Relaxed structures: amorphous Ge39Te54Se7

A learned potential made each cell by melting and quenching, and DFT then relaxed it at 0 K.

A cell of the glass, with its volume free (39 Ge, 7 Se and 54 Te atoms), relaxed in r2SCAN+rVV10:
100
Lattice="14.7758 0 0 0 14.7758 0 0 0 14.7758" pbc="T T T"
Ge 2.045 1.664 0.339
Te 14.504 6.588 0.296
Ge 2.047 5.301 0.399
Te 3.733 7.335 0.46
Te 10.782 6.557 0.656
Se 11.951 10.483 0.844
Te 0.671 12.751 1.014
Ge 12.288 2.248 1.312
Ge 5.893 6.299 1.492
Te 3.085 11.195 1.527
Te 7.389 8.387 1.821
Te 6.884 1.269 1.855
Ge 11.467 8.555 2.149
Te 8.147 11.925 2.06
Te 2.343 3.596 2.297
Ge 3.418 13.726 2.621
Te 13.398 4.222 2.663
Ge 5.699 10.775 2.822
Te 11.12 0.661 3.04
Ge 14.77 10.371 2.999
Ge 14.429 13.774 3.392
Ge 7.283 14.045 3.411
Te 13.587 7.777 3.521
Se 9.133 4.203 3.604
Ge 10.907 11.894 3.604
Te 5.786 5.085 3.844
Te 2.36 7.416 3.973
Te 10.061 9.356 4.223
Se 5.299 12.949 4.216
Ge 11.349 4.331 4.324
Se 13.32 11.752 4.515
Ge 4.784 7.274 4.937
Te 2.037 10.374 4.947
Te 1.919 13.294 4.887
Te 14.687 2.044 5.222
Te 6.096 9.489 5.179
Ge 0.907 5.59 5.327
Te 11.893 1.89 5.484
Ge 8.477 5.802 5.459
Te 8.556 0.062 5.568
Ge 12.311 8.575 5.769
Ge 9.956 12.583 5.954
Te 11.301 6.058 6.284
Te 3.721 2.327 6.378
Ge 2.837 4.799 6.795
Te 0.091 7.295 7.303
Te 8.377 3.815 7.363
Te 4.794 6.476 7.387
Te 12.128 12.967 7.396
Te 5.271 14.019 7.591
Te 14.75 0.587 7.675
Te 8.511 11.202 7.698
Ge 2.409 9.284 7.859
Ge 2.217 1.672 8.427
Se 8.323 7.729 8.708
Te 0.717 11.285 8.728
Te 12.301 3.566 8.767
Ge 7.435 13.294 8.797
Se 4.753 10.358 8.857
Ge 14.225 5.339 8.976
Te 11.932 9.105 8.974
Te 9.198 0.565 9.121
Te 1.886 4.22 9.236
Ge 8.171 5.402 9.416
Ge 3.902 12.759 9.644
Ge 11.206 13.734 9.711
Te 2.633 7.516 10.246
Te 5.911 4.549 10.349
Ge 5.92 1.084 10.409
Ge 10.006 8.047 10.402
Ge 14.004 9.992 10.355
Te 3.111 0.796 10.728
Te 13.462 14.714 10.739
Ge 4.196 9.491 10.995
Ge 12.903 2.485 11.145
Te 6.264 13.107 11.141
Te 10.014 5.588 11.338
Te 13.706 6.138 11.452
Ge 0.493 8.207 11.51
Ge 10.796 12.168 11.72
Te 10.349 2.205 11.986
Te 6.203 8.406 12.174
Se 2.888 11.046 12.253
Te 9.512 9.846 12.379
Te 13.282 11.483 12.431
Ge 5.049 5.971 12.551
Te 6.842 1.95 12.816
Te 2.11 3.658 13.058
Ge 14.072 3.617 13.222
Ge 12.127 9.157 13.545
Te 10.285 13.593 13.87
Te 4.114 14.136 13.856
Te 0.893 8.873 14.001
Ge 4.639 11.499 14.004
Ge 7.876 12.401 14.121
Te 7.156 5.193 14.217
Ge 8.544 7.591 14.26
Ge 6.644 14.659 14.398
Te 14.081 1.101 14.592
Te 10.393 3.268 14.55

A cell of the glass, with its volume free (39 Ge, 7 Se and 54 Te atoms), relaxed in r2SCAN+rVV10:
100
Lattice="14.7194 0 0 0 14.7194 0 0 0 14.7194" pbc="T T T"
Ge 3.642 2.411 0.09
Te 6.564 1.065 0.29
Ge 14.332 12.036 0.64
Te 0.851 3.135 0.699
Te 3.899 8.063 0.752
Ge 9.684 5.784 0.895
Te 1.124 7.251 1.196
Te 12.975 6.111 1.316
Ge 12.286 8.597 1.33
Te 9.58 8.556 1.445
Ge 3.501 10.491 1.576
Ge 12.464 0.652 1.711
Ge 5.216 13.89 1.669
Te 12.303 12.812 2.054
Te 2.91 0.597 2.165
Te 9.999 1.401 2.268
Te 4.556 4.62 2.377
Te 1.207 11.298 2.634
Te 8.517 12.476 3.328
Se 13.835 1.65 3.414
Te 8.736 5.026 3.644
Te 5.126 10.45 3.633
Ge 4.25 2.376 3.672
Ge 11.112 3.575 3.664
Te 12.739 9.697 3.677
Ge 2.087 4.926 3.783
Ge 10.269 8.834 4.035
Te 6.577 1.325 4.217
Ge 5.867 13.182 4.388
Te 2.186 7.589 4.514
Ge 9.399 0.107 4.731
Ge 6.289 4.256 5.228
Ge 2.906 10.771 5.237
Te 8.79 10.591 5.342
Te 10.164 6.612 5.439
Ge 12.817 0.997 5.501
Te 14.302 4.558 5.536
Te 5.994 7.035 5.515
Te 11.629 13.387 5.507
Te 3.072 13.556 5.601
Ge 14.353 7.337 5.656
Te 3.312 3.609 5.876
Te 10.845 2.558 6.188
Se 0.076 1.124 6.801
Ge 3.556 6.994 6.774
Te 0.053 11.727 6.752
Te 6.847 12.837 7.207
Te 4.144 9.69 7.437
Ge 7.38 0.92 7.564
Te 7.823 4.009 7.598
Te 11.541 8.7 7.653
Ge 4.439 13.686 7.793
Ge 6.83 6.393 7.927
Ge 14.577 4.711 8.092
Ge 12.599 11.027 8.204
Ge 10.679 12.77 8.181
Ge 14.524 13.92 8.182
Te 0.615 7.286 8.296
Te 4.925 1.323 8.668
Te 7.934 8.583 8.858
Ge 1.787 10.12 9.109
Te 12.229 4.486 9.231
Te 4.911 5.981 9.646
Te 12.327 14.4 9.555
Te 1.365 3.338 9.832
Ge 12.99 7.776 9.781
Te 8.855 0.608 9.869
Te 3.21 12.499 9.918
Se 1.421 14.359 9.863
Te 13.88 10.383 10.435
Ge 5.076 8.544 10.493
Te 6.307 11.642 10.628
Ge 2.151 6.269 10.838
Te 10.007 11.324 10.949
Te 9.195 5.124 10.993
Ge 13.91 3.98 11.188
Ge 8.363 7.663 11.291
Ge 7.191 14.045 11.343
Te 2.616 8.974 11.544
Se 6.167 3.106 11.678
Ge 12.228 12.739 12.028
Te 14.404 6.353 12.299
Te 10.571 8.725 12.259
Ge 5.721 0.945 12.516
Se 12.688 2.348 12.453
Te 3.186 0.691 12.662
Ge 8.888 12.964 12.756
Ge 8.257 3.417 12.927
Te 3.58 5.049 12.949
Te 6.282 8.111 12.992
Te 11.044 5.773 13.098
Ge 5.999 10.905 13.184
Se 10.718 14.266 13.41
Te 0.189 13.828 13.509
Te 13.265 10.001 14.021
Ge 1.348 5.412 14.093
Ge 13.829 1.388 14.356
Te 3.915 12.355 14.414
Te 7.264 5.358 14.545
Se 7.929 11.61 14.459

A cell of the glass, with its volume free (39 Ge, 7 Se and 54 Te atoms), relaxed in r2SCAN+rVV10:
100
Lattice="14.8826 0 0 0 14.8826 0 0 0 14.8826" pbc="T T T"
Ge 2.356 12.409 0.244
Ge 12.756 1.546 0.303
Te 8.193 7.121 0.252
Te 9.003 13.17 0.263
Te 5.987 3.654 0.41
Te 4.623 14.113 0.436
Ge 9.598 2.492 0.502
Ge 4.328 8.826 0.731
Ge 6.612 12.304 0.719
Te 2.536 6.167 0.913
Ge 13.452 14.157 1.039
Ge 8.313 4.528 1.238
Se 11.651 2.964 1.812
Te 1.039 14.247 1.772
Te 12.29 7.405 1.96
Te 11.912 10.194 2.059
Te 3.099 10.763 2.332
Te 0.25 10.253 2.364
Te 2.79 2.552 2.513
Te 8.81 1.503 2.902
Ge 7.71 7.561 2.877
Se 5.561 8.477 2.913
Te 11.704 13.591 2.942
Ge 5.25 4.053 2.996
Ge 1.809 4.927 3.088
Ge 5.209 14.405 3.057
Te 6.559 12.166 3.336
Ge 6.31 1.749 3.451
Se 14.463 4.944 3.834
Te 7.958 5.111 3.854
Te 9.29 8.949 4.381
Te 14.462 1.426 4.533
Te 3.259 13.791 4.67
Ge 2.252 1.312 4.795
Ge 10.723 6.694 4.784
Ge 13.526 13.771 4.793
Te 3.223 6.23 4.907
Te 14.826 11.489 4.877
Ge 0.456 6.465 5.637
Te 12.875 8.097 5.743
Ge 4.762 4.091 5.803
Te 6.685 1.2 6.14
Te 11.345 2.999 6.109
Te 9.999 0.122 6.202
Te 2.845 10.241 6.272
Te 6.504 8.494 6.49
Te 8.551 12.522 6.863
Te 2.847 2.569 6.976
Ge 11.942 10.378 6.983
Ge 5.904 13.572 7.01
Ge 13.654 2.051 7.179
Te 12.373 13.933 7.158
Te 0.166 4.65 7.636
Te 9.939 6.31 7.675
Se 1.135 13.277 7.845
Ge 4.426 9.008 7.93
Ge 12.846 6.111 8.125
Ge 7.448 2.894 8.202
Ge 7.334 6.701 8.182
Ge 1.408 10.921 8.329
Te 5.436 4.774 8.392
Ge 10.089 3.67 8.454
Ge 13.885 10.285 8.623
Te 2.637 7.273 8.743
Te 10.304 9.95 9.153
Ge 8.412 13.153 9.536
Se 6.02 14.125 9.512
Se 9.764 0.328 9.629
Te 5.3 10.504 9.856
Te 13.882 7.939 9.999
Ge 6.345 1.597 10.13
Ge 0.487 13.687 10.117
Te 12.31 4.17 10.152
Te 14.868 1.28 10.483
Te 3.778 2.297 10.515
Ge 2.795 10.917 10.471
Te 13.38 11.998 10.537
Te 7.273 7.65 10.665
Ge 11.368 8.261 10.835
Ge 2.74 7.11 11.338
Ge 10.771 5.853 11.407
Te 8.256 5.168 11.473
Te 2.688 13.292 11.462
Te 0.862 5.385 11.921
Ge 9.377 0.175 11.992
Te 1.997 9.385 12.4
Te 8.859 12.528 12.403
Te 7.241 1.58 12.588
Te 4.794 6.022 12.594
Te 11.556 1.365 12.826
Ge 0.759 0.81 13.078
Te 3.303 2.074 13.231
Te 11.096 9.45 13.213
Ge 2.751 4.714 13.594
Se 11.614 5.369 13.591
Te 13.118 12.743 13.823
Te 5.936 10.385 14.051
Te 14.638 3.01 14.25
Ge 10.832 7.279 14.716
Ge 13.54 10.237 14.72

A cell of the glass, with its volume free (39 Ge, 7 Se and 54 Te atoms), relaxed in r2SCAN+rVV10:
100
Lattice="14.6359 0 0 0 14.6359 0 0 0 14.6359" pbc="T T T"
Ge 7.23 4.079 0.013
Te 4.288 3.446 0.094
Te 10.01 5.059 0.64
Te 10.654 11.155 0.687
Ge 9.709 8.535 1.076
Te 6.962 13.745 1.123
Ge 10.262 2.273 1.254
Ge 3.426 5.648 1.54
Se 6.612 5.983 1.543
Ge 1.764 8.33 1.59
Te 0.659 5.233 1.696
Te 3.808 10.466 1.817
Te 14.436 12.846 2.114
Ge 13.05 10.341 2.266
Te 3.722 0.07 2.437
Ge 4.725 2.427 2.454
Te 11.956 7.624 2.731
Te 0.396 1.301 3.134
Ge 9.767 11.565 3.14
Te 7.227 2.859 3.208
Te 8.25 9.451 3.336
Te 10.821 0.162 3.394
Ge 7.812 13.24 3.571
Te 12.005 4.304 3.712
Ge 1.124 3.729 3.798
Te 5.126 7.752 3.83
Te 0.453 9.166 3.959
Ge 12.714 1.776 4.239
Te 3.667 3.862 4.348
Ge 2.663 10.495 4.265
Se 6.125 11.778 4.67
Ge 7.41 0.806 4.804
Te 11.784 11.183 4.791
Ge 10.558 8.364 4.913
Te 9.1 5.798 4.968
Te 2.202 12.979 5.059
Ge 6.814 6.896 5.597
Ge 4.154 9.146 5.903
Ge 12.936 4.982 6.047
Te 2.368 7.012 6.026
Se 0.475 4.045 6.147
Ge 10.708 14.01 6.091
Ge 4.623 12.972 6.16
Ge 9.105 10.301 6.393
Te 5.339 0.845 6.522
Ge 14.297 13.037 6.525
Te 9.109 1.618 6.623
Te 12.92 0.868 6.746
Te 12.841 7.507 6.695
Se 6.017 4.975 6.793
Te 6.906 8.719 7.523
Se 8.02 12.396 7.477
Ge 8.773 4.756 7.551
Te 0.461 10.199 7.652
Ge 4.001 5.827 7.827
Te 11.645 4.149 8.178
Ge 1.21 7.629 8.427
Te 4.68 11.867 8.542
Ge 7.423 0.552 8.563
Te 10.841 10.145 8.615
Te 3.367 3.389 8.669
Ge 12.831 12.206 8.811
Te 0.843 13.931 8.845
Te 8.708 7.053 9.029
Ge 11.606 6.761 9.132
Ge 2.11 11.652 9.054
Ge 9.408 12.208 9.373
Ge 0.776 5.063 9.639
Te 3.685 7.688 9.648
Te 10.963 14.292 9.783
Te 7.166 2.8 9.983
Te 3.58 0.293 10.593
Te 14.074 2.718 10.565
Te 14.064 7.008 10.938
Te 1.966 10.243 11.243
Te 3.042 4.399 11.296
Se 10.472 4.336 11.356
Te 12.932 11.171 11.351
Ge 1.825 2.007 11.696
Ge 7.954 9.251 11.762
Te 8.439 11.965 11.779
Te 5.82 1.288 11.897
Te 10.442 8.376 12.389
Ge 11.094 13.097 12.369
Se 7.1 5.76 12.527
Te 14.395 13.402 12.525
Ge 12.503 3.752 12.576
Te 4.289 10.825 12.593
Ge 9.572 5.971 12.9
Te 13.568 5.97 13.474
Te 3.436 7.068 13.775
Te 1.297 1.129 14.086
Te 12.176 1.672 14.077
Ge 6.016 7.214 14.244
Ge 3.842 0.082 14.403
Te 9.133 0.309 14.43
Te 7.099 9.585 14.376
Te 14.549 9.423 14.462
Ge 0.704 11.927 14.533
Ge 3.151 12.231 14.543

A cell of the glass, with its volume free (39 Ge, 7 Se and 54 Te atoms), relaxed in r2SCAN+rVV10:
100
Lattice="14.6663 0 0 0 14.6663 0 0 0 14.6663" pbc="T T T"
Te 13.213 5.021 0.224
Se 4.418 10.972 0.906
Te 7.501 8.916 1.005
Ge 10.464 13.931 1.011
Te 13.005 14.526 1.174
Te 8.421 4.835 1.309
Ge 0.674 6.201 1.271
Ge 4.499 5.469 1.397
Te 2.248 4.152 1.54
Se 13.68 10.322 1.546
Te 5.353 0.028 1.612
Ge 6.557 12.217 1.637
Te 9.066 1.283 1.747
Te 10.834 7.46 1.921
Te 1.487 13.489 1.864
Ge 13.808 2.277 2.325
Te 9.923 11.705 2.253
Te 6.165 3.827 2.519
Se 4.102 7.485 2.628
Ge 12.834 8.696 3.02
Ge 6.296 8.343 3.199
Se 11.822 3.417 3.279
Ge 14.506 11.827 3.347
Ge 3.699 12.525 3.308
Te 0.067 6.974 3.685
Ge 9.847 5.777 3.787
Te 2.026 10.263 4.078
Ge 10.16 1.852 4.241
Te 5.884 10.545 4.636
Ge 9.832 12.798 4.613
Te 0.328 1.647 4.729
Te 7.441 14.063 4.87
Te 11.803 14.463 4.891
Te 7.755 7.144 4.959
Ge 13.625 4.034 5.235
Te 3.727 3.349 5.342
Ge 12 9.276 5.356
Te 3.27 14.093 5.626
Te 11.476 6.652 5.896
Te 9.89 10.682 6.193
Ge 2.22 11.781 6.178
Te 8.04 3.593 6.334
Te 3.618 7.273 6.323
Ge 5.45 5.1 6.63
Ge 7.901 0.99 6.916
Ge 5.415 9.144 6.855
Ge 5.609 12.83 7.015
Te 14.446 12.152 7.099
Te 13.889 9.459 7.187
Ge 13.787 0.993 7.318
Te 12.07 3.117 7.339
Te 0.664 5.506 7.366
Ge 2.431 3.586 7.565
Ge 6.802 7.361 8.152
Te 3.684 10.776 8.16
Ge 10.177 6.436 8.332
Ge 11.718 12.455 8.322
Te 9.89 0.098 8.398
Te 5.85 0.567 8.528
Se 8.954 8.408 8.751
Te 1.246 1.702 8.899
Te 7.472 11.523 8.885
Ge 3.076 6.978 9.039
Te 8.495 4.442 9.114
Te 4.365 4.51 9.159
Ge 13.764 4.363 9.293
Te 12.408 6.856 9.627
Te 12.774 14.601 9.908
Se 11.044 10.904 10.071
Ge 7.839 13.951 10.076
Te 5.377 7.999 10.348
Te 0.262 9.004 10.582
Ge 5.513 10.828 10.691
Te 2.092 13.034 10.711
Te 12.095 3.237 11.527
Te 1.261 5.127 11.473
Ge 12.815 10.377 11.569
Ge 14.549 14.007 11.706
Te 8.806 6.134 11.766
Ge 9.29 1.272 12.031
Ge 11.665 6.351 12.344
Se 5.79 13.595 12.345
Te 2.109 10.857 12.424
Te 7.458 10.109 12.528
Ge 14.469 7.225 12.623
Te 3.336 1.881 12.737
Ge 14.28 3.684 12.849
Te 6.856 2.155 12.915
Te 9.684 13.389 13.185
Te 11.522 8.97 13.296
Te 13.433 12.264 13.293
Ge 7.499 4.598 13.48
Te 5.152 5.84 13.546
Te 0.718 1.279 13.568
Ge 7.27 12.409 13.845
Te 10.719 2.536 13.988
Ge 5.374 8.95 14.044
Ge 4.2 14.389 13.974
Te 1.671 8.046 14.407
Ge 2.82 12.406 14.474

A cell of the glass, with its volume free (39 Ge, 7 Se and 54 Te atoms), relaxed in r2SCAN+rVV10:
100
Lattice="14.7702 0 0 0 14.7702 0 0 0 14.7702" pbc="T T T"
Ge 14.44 0.019 0.143
Te 4.282 2.185 0.055
Ge 12.082 0.664 0.173
Te 6.567 5.775 0.242
Ge 0.305 6.902 0.463
Te 9.639 9.91 0.733
Ge 6.5 3.231 0.818
Te 9.269 5.922 0.768
Ge 6.408 12.33 0.818
Te 3.738 12.843 1.003
Te 10.501 13.711 1.286
Te 11.808 2.975 1.446
Te 2.434 5.907 1.634
Ge 4.144 0.41 1.991
Te 4.35 8.788 2.058
Te 12.963 6.89 2.167
Ge 9.643 1.594 2.413
Ge 8.059 8.556 2.45
Te 0.697 3.84 2.696
Te 0.134 14.429 2.692
Te 6.287 10.624 3.046
Ge 6.463 3.062 3.264
Te 6.378 0.427 3.573
Ge 2.32 0.939 3.573
Ge 12.818 9.363 3.566
Te 1.092 10.084 3.686
Ge 11.737 13.149 3.699
Ge 13.16 2.426 3.823
Te 8.751 4.057 3.961
Te 4.431 4.476 3.969
Ge 2.943 8.078 4.227
Ge 14.493 6.134 4.318
Te 9.932 9.293 4.369
Te 9.382 12.024 4.537
Ge 2.184 3.108 4.883
Te 11.216 0.782 5
Te 2.979 13.767 5.225
Te 12.395 4.658 5.261
Te 6.26 7.112 5.643
Se 13.172 8.22 5.791
Te 3.783 10.246 5.75
Ge 0.129 9.878 6.134
Ge 5.21 0.55 6.238
Ge 9.886 3.155 6.328
Te 13.395 12.077 6.283
Te 14.444 1.169 6.557
Te 6.349 9.647 6.819
Te 2.022 6.508 7.147
Te 6.2 12.992 7.268
Ge 1.84 14.695 7.445
Te 8.023 1.545 7.53
Ge 4.65 6.392 7.536
Ge 14.057 3.692 7.61
Ge 2.077 9.574 7.8
Te 4.797 3.864 7.92
Te 8.965 5.634 8.015
Te 9.822 9.846 8.168
Ge 11.746 11.561 8.25
Te 1.706 12.316 8.672
Ge 7.256 3.727 8.774
Te 10.605 13.828 8.847
Se 3.601 0.697 8.98
Te 11.852 2.667 8.967
Ge 4.264 13.122 9.054
Se 12.529 6.617 9.571
Ge 10.863 4.945 9.743
Te 5.289 7.767 9.653
Ge 8.373 12.445 9.743
Ge 1.756 5.897 9.751
Te 1.112 3.352 9.944
Se 14.253 0.213 10.246
Te 13.22 10.889 10.325
Te 0.582 8.198 10.425
Ge 10.796 9.445 10.759
Te 7.655 0.219 10.902
Ge 3.85 6.113 11.051
Ge 13.615 2.417 11.339
Te 5.006 11.804 11.253
Te 7.2 4.054 11.41
Ge 12.462 13.486 11.379
Te 4.521 3.662 11.687
Te 8.17 7.873 11.712
Ge 13.46 6.961 11.797
Ge 1.341 14.215 11.826
Se 10.493 4.568 12.074
Te 9.775 11.712 12.076
Ge 2.373 9.279 12.393
Te 5.464 14.207 12.509
Se 11.167 0.845 12.722
Ge 10.013 6.682 13.138
Se 3.373 7.147 13.107
Te 14.508 5.144 13.323
Ge 8.275 9.951 13.327
Ge 8.862 14.512 13.368
Te 1.019 1.683 13.491
Te 12.013 8.411 13.465
Te 14.407 12.632 13.464
Te 5.803 10.268 13.929
Te 8.648 2.288 14.529
Te 0.619 9.357 14.479
